Relaxed structures from a DFT study of one Sb atom on free-standing graphene with a divacancy whose 4 rim atoms are replaced by N and O in turn

They can include metastable forms and reference structures, such as a clean host or a free molecule. Learned potentials proposed many of the starting structures, and made any amorphous part.

A slab (C66N2O2Sb), relaxed in r2SCAN+rVV10:
71
Lattice="14.7285 0 0 -7.3642 12.7552 0 0 0 14" pbc="T T F"
O -0.582 1.846 5.947
C 0.627 2.519 5.928
C 3.062 2.499 5.943
C 0.626 3.912 5.919
C 3.07 3.909 5.923
C -0.603 4.632 5.936
C 1.852 4.621 5.916
C 4.303 4.608 5.932
C -0.615 6.037 5.947
C 1.84 6.035 5.924
C 4.296 6.019 5.934
C 0.614 6.748 5.94
C 3.067 6.734 5.932
C 9.23 0.349 6.03
N 1.829 0.409 6.014
C 4.268 0.375 5.997
C 6.745 0.356 6.002
C 1.839 1.759 5.957
C 4.29 1.786 5.968
C 6.759 1.771 5.992
C 9.242 1.763 6.035
C 5.529 2.483 5.969
C 8.001 2.473 6.007
C 12.937 2.507 6.006
C -1.821 3.906 5.974
C 5.529 3.897 5.954
C 7.993 3.886 5.994
C 10.458 3.878 6.018
C 6.759 4.597 5.969
C 9.222 4.591 6.002
C 11.669 4.606 5.999
C -3.067 6.026 5.991
C 6.75 6.009 5.969
C 9.214 6.01 5.997
C -1.849 6.749 5.976
C 5.524 6.717 5.957
C 7.978 6.719 5.989
C 10.429 6.733 6.002
C 3.06 8.147 5.959
C 5.513 8.129 5.984
C 7.967 8.122 6.008
C -4.308 8.156 6.015
C -1.858 8.168 5.991
C 0.606 8.159 5.966
C 4.295 8.844 5.988
C 6.737 8.831 6.017
C -3.097 8.884 6.013
C -0.629 8.872 5.987
C 1.837 8.859 5.98
C 9.183 8.853 6.031
C -3.13 10.306 6.024
C -0.639 10.288 6.003
C 1.842 10.277 6.021
C -4.39 11.024 6.045
C -1.88 10.997 6.011
C 0.605 10.989 6.013
C -1.865 12.413 6.005
C 0.621 12.403 6.014
C -4.379 12.481 6.023
C 11.746 1.736 6.094
C 10.485 2.457 6.051
C 6.741 10.227 6.084
C -5.578 10.257 6.06
C 4.305 10.252 6.062
O 7.936 10.904 6.097
C 3.076 10.968 6.069
C 3.1 12.39 6.079
C 11.716 0.302 6.176
C 5.536 10.958 6.163
N 5.519 12.332 6.383
Sb 14.093 0.098 8.084

A slab (C66N2O2Sb), relaxed in r2SCAN+rVV10:
71
Lattice="14.7285 0 0 -7.3642 12.7552 0 0 0 14" pbc="T T F"
C 4.3 4.594 5.95
C 6.755 4.582 5.947
C 4.293 6.007 5.926
C 6.747 5.993 5.923
C 3.065 6.723 5.937
C 5.521 6.707 5.915
C 7.976 6.705 5.929
C 3.058 8.134 5.942
C 5.509 8.121 5.914
C 7.964 8.109 5.927
C 4.291 8.833 5.931
C 6.735 8.83 5.916
C 6.734 10.223 5.931
C 6.74 0.339 6.021
C 9.226 0.328 6.007
C 11.739 0.261 6.021
C 9.241 1.744 6.001
C 11.751 1.718 6.034
C 6.756 1.752 6.008
C 10.491 2.436 6.007
C 5.519 2.465 6.014
C 8 2.453 5.989
C 12.939 2.485 6.046
C -1.822 3.889 6.015
C 0.624 3.911 6.009
C 3.066 3.898 5.982
C 5.523 3.882 5.967
C 7.99 3.87 5.966
C 10.458 3.858 5.991
C -0.606 4.62 5.998
C 1.848 4.612 5.979
C 9.219 4.574 5.967
C 11.669 4.585 5.995
C -3.069 6.009 5.988
C -0.618 6.023 5.985
C 1.837 6.025 5.958
C 9.21 5.993 5.954
C -1.853 6.732 5.993
C 0.61 6.733 5.974
C 10.428 6.716 5.977
C -4.309 8.136 5.995
C 0.602 8.144 5.984
C -1.861 8.15 6.009
C 1.832 8.845 5.972
C 9.182 8.836 5.971
C -3.098 8.864 6.025
C -0.632 8.856 6.011
C -5.576 10.234 6.012
C 4.299 10.243 5.952
C -0.64 10.269 6.028
C 1.832 10.259 5.989
O 7.942 10.895 5.955
C 0.602 10.971 6.012
C 3.071 10.955 5.982
C 5.522 10.982 5.961
N 5.532 12.332 6.014
C -1.87 12.393 6.044
C 0.616 12.385 6.014
C 3.093 12.367 6.003
C 4.26 0.352 6.087
O -0.576 1.838 6.089
C 4.285 1.774 6.069
C 0.62 2.515 6.078
C 3.056 2.49 6.06
C -3.125 10.285 6.066
C -4.386 11.005 6.106
C -1.882 10.978 6.054
C 1.825 1.784 6.162
C -4.355 12.44 6.186
N 1.841 0.411 6.388
Sb -6.74 12.65 8.086

A slab (C66N2O2Sb, net moment 1 μB), relaxed in r2SCAN+rVV10:
71
Lattice="14.7285 0 0 -7.3642 12.7552 0 0 0 14" pbc="T T F"
O -0.566 1.856 6.175
C 0.64 2.556 6.218
C 0.624 3.944 6.206
C -0.603 4.649 6.222
C 1.851 4.638 6.23
C 1.839 6.049 6.238
C 4.293 6.017 6.244
C 3.068 6.739 6.243
C 5.523 6.707 6.237
C 5.51 8.118 6.228
C 7.965 8.107 6.22
C 6.737 8.811 6.204
C 6.721 10.2 6.216
O 7.928 10.9 6.174
C 3.055 2.508 6.346
C 12.936 2.517 6.311
C -1.818 3.908 6.283
C 3.065 3.916 6.269
C 5.523 3.89 6.331
C 4.301 4.605 6.276
C 6.757 4.587 6.316
C 9.221 4.584 6.346
C 11.67 4.605 6.329
C -3.067 6.027 6.315
C -0.616 6.049 6.255
C 6.749 5.996 6.259
C 9.213 5.999 6.303
C 7.978 6.706 6.255
C 10.429 6.729 6.315
C -1.851 6.757 6.302
C 0.612 6.759 6.258
C -4.309 8.15 6.327
C -1.859 8.172 6.344
C 0.605 8.169 6.314
C 3.061 8.15 6.273
C 4.296 8.84 6.267
C 9.179 8.848 6.282
C 1.838 8.865 6.328
C -5.574 10.238 6.309
C 4.306 10.248 6.344
C 11.762 1.734 6.432
C 1.816 1.813 6.363
C 4.276 1.789 6.426
C 6.756 1.766 6.433
C 9.247 1.758 6.446
C 5.515 2.475 6.402
C 7.998 2.465 6.419
C 10.494 2.451 6.425
C 7.991 3.878 6.364
C 10.463 3.872 6.37
C -3.101 8.883 6.368
C -0.63 8.878 6.361
C -3.132 10.305 6.422
C -0.636 10.291 6.417
C 1.846 10.281 6.399
C 5.545 10.943 6.361
C -4.401 11.022 6.431
C -1.886 10.998 6.444
C 0.606 10.989 6.431
C 3.086 10.967 6.424
C 9.242 0.346 6.458
C 11.756 0.298 6.507
C 4.232 0.365 6.473
C 6.738 0.352 6.453
C -1.88 12.41 6.458
C 0.623 12.403 6.452
C 3.129 12.391 6.473
C -4.395 12.458 6.506
N 1.768 0.44 6.569
N 5.593 12.315 6.568
Sb -0.001 -0.001 7.826

A slab (C66N2O2Sb), relaxed in r2SCAN+rVV10:
71
Lattice="14.7285 0 0 -7.3642 12.7552 0 0 0 14" pbc="T T F"
O 8.444 10.73 5.761
C -5.455 10.244 6.542
C 9.204 8.857 7.026
C -4.306 11.015 6.995
N 1.82 0.367 7.135
C -4.336 12.432 7.087
C 4.269 0.371 7.192
C 1.813 1.759 7.196
C 4.284 1.787 7.232
C 0.62 2.51 7.24
C 3.046 2.487 7.214
C 0.619 3.909 7.25
C 3.06 3.902 7.237
C 1.841 4.614 7.24
C -1.851 6.74 7.249
C -4.306 8.158 7.161
C -1.858 8.16 7.218
C 7.976 8.181 7.204
C -3.078 8.874 7.159
C -0.63 8.866 7.249
C -3.086 10.297 7.153
C -1.862 10.997 7.233
C -1.862 12.412 7.232
C 6.738 0.366 7.287
O -0.587 1.829 7.286
C 6.75 1.78 7.303
C 5.514 2.491 7.278
C 7.987 2.486 7.336
C 12.922 2.5 7.336
C -1.828 3.897 7.302
C 5.521 3.91 7.292
C 7.982 3.903 7.33
C 10.445 3.887 7.338
C -0.609 4.623 7.266
C 4.294 4.613 7.266
C 6.75 4.62 7.319
C 9.208 4.607 7.32
C 11.662 4.603 7.313
C -3.071 6.024 7.278
C -0.62 6.028 7.254
C 1.83 6.028 7.251
C 4.292 6.031 7.277
C 6.748 6.038 7.314
C 9.203 6.031 7.279
C 0.607 6.738 7.251
C 3.054 6.729 7.27
C 5.519 6.745 7.297
C 10.427 6.738 7.258
C 7.973 6.759 7.279
C 3.042 8.138 7.298
C 0.596 8.151 7.263
C 5.516 8.167 7.325
C 4.265 8.84 7.334
C 1.819 8.856 7.292
C -0.636 10.283 7.267
C 1.804 10.275 7.315
C 0.587 10.993 7.302
C 0.607 12.41 7.316
C 11.699 0.308 7.439
C 9.21 0.359 7.356
C 11.729 1.743 7.394
C 9.225 1.774 7.361
C 10.47 2.465 7.372
C 6.74 8.908 7.352
C 4.213 10.24 7.364
C 5.414 10.936 7.436
C 3.02 10.975 7.356
C 3.072 12.396 7.39
C 6.648 10.309 7.506
N 5.478 12.309 7.46
Sb 7.545 12.13 8.239

A slab (C66N2O2Sb), relaxed in r2SCAN+rVV10:
71
Lattice="14.7285 0 0 -7.3642 12.7552 0 0 0 14" pbc="T T F"
O -6 10.696 5.929
Sb 7.398 12.1 6.597
C -5.315 10.198 6.935
C 7.972 8.193 7.442
C 9.241 8.849 7.352
N 1.823 0.347 7.544
C -4.275 10.988 7.485
C 7.967 6.772 7.597
C 6.739 8.944 7.583
C -4.335 12.423 7.571
C 1.802 1.74 7.685
C 3.035 2.478 7.74
C 6.742 4.628 7.747
C 6.743 6.048 7.691
C 9.196 6.035 7.679
C 10.426 6.733 7.747
C 5.517 6.76 7.748
C -4.292 8.15 7.667
C 6.644 10.367 7.655
C 4.261 0.362 7.755
O -0.603 1.831 7.799
C 4.274 1.782 7.764
C 0.606 2.496 7.777
C 5.504 2.491 7.802
C 7.974 2.489 7.847
C 12.908 2.495 7.839
C 0.614 3.898 7.843
C 3.053 3.897 7.798
C 5.513 3.913 7.779
C 7.97 3.908 7.772
C 10.433 3.89 7.82
C 1.835 4.609 7.847
C 4.287 4.616 7.796
C 9.197 4.614 7.756
C 11.653 4.6 7.843
C -3.076 6.021 7.846
C 4.289 6.037 7.818
C 5.521 8.186 7.761
C -3.074 8.862 7.797
C -3.077 10.283 7.795
C 6.724 0.365 7.923
C 11.708 1.745 7.884
C 6.737 1.78 7.856
C 9.208 1.776 7.904
C 10.455 2.469 7.871
C -1.839 3.895 7.854
C -0.615 4.614 7.881
C -0.622 6.019 7.93
C 1.829 6.024 7.911
C -1.854 6.732 7.91
C 3.054 6.732 7.9
C -1.856 8.149 7.923
C 4.272 8.853 7.927
C -1.866 10.992 7.937
C 5.414 10.977 7.937
N 5.441 12.338 7.935
C -1.873 12.407 7.877
C 11.669 0.304 7.953
C 9.188 0.362 7.99
C 0.604 6.732 7.963
C 0.595 8.145 8.021
C 3.047 8.142 7.969
C -0.633 8.86 8.01
C 1.819 8.854 8.04
C -0.643 10.278 8.025
C 4.219 10.255 8.017
C 0.589 12.409 8.004
C 3.044 12.397 8.027
C 1.798 10.272 8.071
C 0.579 10.99 8.052
C 3.014 10.978 8.066

A slab (C66N2O2Sb, net moment 1 μB), relaxed in r2SCAN+rVV10:
71
Lattice="14.7285 0 0 -7.3642 12.7552 0 0 0 14" pbc="T T F"
Sb 7.362 12.75 6.174
N 1.768 0.44 7.43
N 5.593 12.315 7.439
C 11.756 0.298 7.506
C 4.232 0.364 7.543
C 3.129 12.391 7.548
C -4.395 12.457 7.502
C 9.242 0.346 7.567
C 6.738 0.352 7.574
C 11.762 1.734 7.575
C 1.815 1.812 7.636
C 4.275 1.788 7.589
C 6.756 1.766 7.591
C 9.247 1.757 7.575
C 5.515 2.474 7.617
C 7.997 2.464 7.603
C 10.493 2.45 7.588
C 10.462 3.872 7.637
C -3.101 8.883 7.64
C -3.132 10.305 7.591
C -0.636 10.291 7.607
C 1.846 10.281 7.624
C 5.546 10.943 7.648
C -4.401 11.021 7.578
C -1.886 10.998 7.577
C 0.606 10.989 7.595
C 3.086 10.967 7.597
C -1.881 12.409 7.566
C 0.623 12.403 7.575
C 3.055 2.507 7.66
C 12.936 2.517 7.688
C -1.818 3.908 7.714
C 3.065 3.916 7.736
C 5.523 3.89 7.684
C 7.991 3.877 7.651
C 4.3 4.605 7.734
C 6.756 4.586 7.696
C 9.22 4.583 7.662
C 11.67 4.605 7.672
C -3.068 6.027 7.685
C -0.616 6.049 7.747
C 6.749 5.996 7.748
C 9.213 5.999 7.7
C 7.978 6.706 7.748
C 10.429 6.729 7.686
C -1.851 6.756 7.701
C 0.612 6.759 7.748
C 3.061 8.15 7.741
C -4.309 8.15 7.675
C -1.859 8.172 7.665
C 0.605 8.169 7.701
C 4.296 8.839 7.745
C 9.179 8.847 7.719
C -0.63 8.878 7.656
C 1.838 8.865 7.691
C -5.575 10.238 7.694
C 4.306 10.248 7.67
O -0.566 1.855 7.814
C 0.64 2.556 7.776
C 0.624 3.944 7.79
C -0.603 4.648 7.774
C 1.851 4.638 7.771
C 1.839 6.048 7.768
C 4.293 6.016 7.765
C 3.068 6.739 7.766
C 5.523 6.707 7.77
C 5.51 8.117 7.779
C 7.964 8.107 7.78
C 6.737 8.811 7.799
C 6.722 10.2 7.788
O 7.928 10.9 7.826

A slab (C66N2O2Sb), relaxed in r2SCAN+rVV10:
71
Lattice="14.7285 0 0 -7.3642 12.7552 0 0 0 14" pbc="T T F"
O 8.168 10.947 6.122
N 1.883 0.418 6.634
C -5.505 10.29 6.57
C -4.308 12.474 6.638
C 4.306 0.388 6.724
C 1.856 1.777 6.726
C -4.3 11.026 6.676
C 4.314 1.802 6.767
C 0.635 2.506 6.814
C 3.079 2.508 6.758
C 0.625 3.901 6.845
C 3.076 3.913 6.821
C 1.848 4.61 6.837
C -3.079 10.307 6.803
C -1.851 11.004 6.821
C -1.837 12.421 6.795
C 6.761 0.369 6.868
O -0.569 1.818 6.885
C 6.773 1.784 6.897
C 5.543 2.5 6.855
C 5.537 3.914 6.918
C -0.606 4.617 6.892
C 4.306 4.615 6.893
C -0.623 6.022 6.891
C 1.827 6.02 6.879
C -1.854 6.741 6.916
C 0.602 6.732 6.883
C 3.049 6.718 6.944
C 0.589 8.145 6.898
C -4.317 8.178 6.938
C -1.863 8.16 6.881
C -3.089 8.884 6.864
C -0.635 8.865 6.876
C 9.176 8.898 6.918
C -0.634 10.284 6.869
C 0.592 10.99 6.917
C 0.624 12.407 6.931
C 9.228 0.353 7.014
C 9.245 1.769 7.021
C 8.009 2.487 6.975
C 12.94 2.486 6.986
C -1.821 3.89 6.951
C 7.996 3.904 7.007
C 10.458 3.882 7.026
C 6.763 4.621 7.004
C 9.22 4.612 7.027
C 11.67 4.602 6.994
C -3.072 6.029 6.973
C 4.289 6.023 6.965
C 9.205 6.038 7.034
C 10.426 6.751 7.002
C 3.026 8.121 7.013
C 1.81 8.846 6.958
C 1.799 10.265 6.98
C 11.753 1.724 7.092
C 10.491 2.455 7.052
C 6.748 6.034 7.078
C 5.511 6.73 7.071
C 7.97 6.766 7.093
C 7.95 8.188 7.14
C 3.012 10.96 7.102
C 3.082 12.382 7.118
C 11.719 0.281 7.22
C 5.486 8.134 7.207
C 4.24 8.812 7.166
C 4.182 10.21 7.241
C 6.695 8.866 7.386
N 5.465 12.261 7.425
C 5.362 10.882 7.502
C 6.556 10.218 7.729
Sb 7.646 12.032 7.878
